Relaxed structures from a DFT study of these cases:
- Pt in place of one Si atom in the top plane of the Si-terminated Mo3Si(110) surface
- Pt in place of one Si atom 3.2 Å below the Si-terminated Mo3Si(110) surface

They can include metastable forms, forms that only their symmetry keeps from distorting, and reference structures, such as a clean host or a free molecule. Many lattices were held, and may come from another functional. Learned potentials proposed many of the starting structures, and made any amorphous part.

A slab (36 Mo, 1 Pt and 15 Si atoms), relaxed in rev-vdW-DF2 with the first 16 atoms held:
52
Lattice="8.4742 0 0 -2.8247 7.9895 0 0 0 23.9" pbc="T T F"
Si 0 0 5.5
Si 4.237 0 5.5
Si -1.412 3.995 5.5
Si 2.825 3.995 5.5
Mo 6.356 1.498 6.365
Mo 0.706 2.497 6.365
Mo 0.706 5.493 6.365
Mo 3.531 6.491 6.365
Mo 2.119 0 7.23
Mo 3.531 1.997 7.23
Mo 4.943 3.995 7.23
Mo -2.119 5.992 7.23
Mo 7.768 0.499 8.095
Mo -0.706 3.495 8.095
Mo 2.119 4.494 8.095
Mo 2.119 7.49 8.095
Si 1.409 2.001 8.93
Si 5.651 1.996 8.934
Si 0.004 5.989 8.926
Si 4.233 5.994 8.93
Mo 3.509 0.511 9.831
Mo 3.553 3.48 9.84
Mo 6.337 4.51 9.831
Mo -2.103 7.479 9.826
Mo 6.35 0.006 10.683
Mo 7.76 2 10.683
Mo 0.711 3.994 10.659
Mo 2.121 5.988 10.659
Mo 2.103 1.502 11.542
Mo 4.934 5.506 11.542
Mo -0.705 6.49 11.54
Mo 4.966 2.481 11.559
Si 8.449 0.018 12.429
Si -1.411 4.01 12.406
Si 2.842 3.983 12.411
Si 1.398 7.983 12.407
Mo 0.786 5.436 13.246
Mo 0.638 2.566 13.27
Mo 3.443 6.532 13.27
Mo 6.402 1.465 13.36
Mo 2.119 0.017 14.107
Mo 3.497 1.994 14.077
Mo 4.935 4.027 14.077
Mo 6.34 5.986 14.107
Mo 7.907 0.401 15.026
Mo -0.775 3.509 15.039
Mo 2.083 7.55 15.039
Mo 2.195 4.44 15.067
Si 0.08 5.936 15.619
Si 1.373 2.042 15.659
Si 4.181 6.014 15.659
Pt 5.629 2.012 15.888

A slab (36 Mo, 1 Pt and 15 Si atoms), relaxed in rev-vdW-DF2 with the first 16 atoms held:
52
Lattice="8.4742 0 0 -2.8247 7.9895 0 0 0 23.9" pbc="T T F"
Si 0 0 5.5
Si 4.237 0 5.5
Si -1.412 3.995 5.5
Si 2.825 3.995 5.5
Mo 6.356 1.498 6.365
Mo 0.706 2.497 6.365
Mo 0.706 5.493 6.365
Mo 3.531 6.491 6.365
Mo 2.119 0 7.23
Mo 3.531 1.997 7.23
Mo 4.943 3.995 7.23
Mo -2.119 5.992 7.23
Mo 7.768 0.499 8.095
Mo -0.706 3.495 8.095
Mo 2.119 4.494 8.095
Mo 2.119 7.49 8.095
Si 1.406 1.998 8.934
Si 5.657 1.992 8.947
Si 4.234 5.997 8.934
Si -0.003 5.994 8.953
Mo 3.516 0.521 9.838
Mo 3.552 3.48 9.83
Mo 6.331 4.501 9.838
Mo -2.092 7.472 9.808
Mo 6.326 0.003 10.662
Mo 7.756 2.024 10.662
Mo 0.711 3.992 10.672
Mo 2.123 5.989 10.672
Mo -0.669 6.466 11.547
Mo 2.142 1.515 11.553
Mo 4.947 2.494 11.566
Mo 4.936 5.465 11.553
Si -1.412 3.999 12.433
Si 2.823 3.996 12.431
Pt -2.814 7.982 12.445
Si 1.409 7.987 12.433
Mo 6.398 1.468 13.29
Mo 0.618 2.57 13.307
Mo 0.779 5.441 13.288
Mo 3.432 6.551 13.307
Mo 3.526 2 14.137
Mo 4.939 3.999 14.137
Mo 2.144 0.003 14.181
Mo 6.361 5.967 14.181
Mo 7.857 0.437 15.112
Mo -0.766 3.538 15.107
Mo 2.178 4.453 15.101
Mo 2.059 7.533 15.108
Si 5.728 1.942 15.665
Si 1.351 2.033 15.687
Si 0.055 5.954 15.675
Si 4.183 6.039 15.687
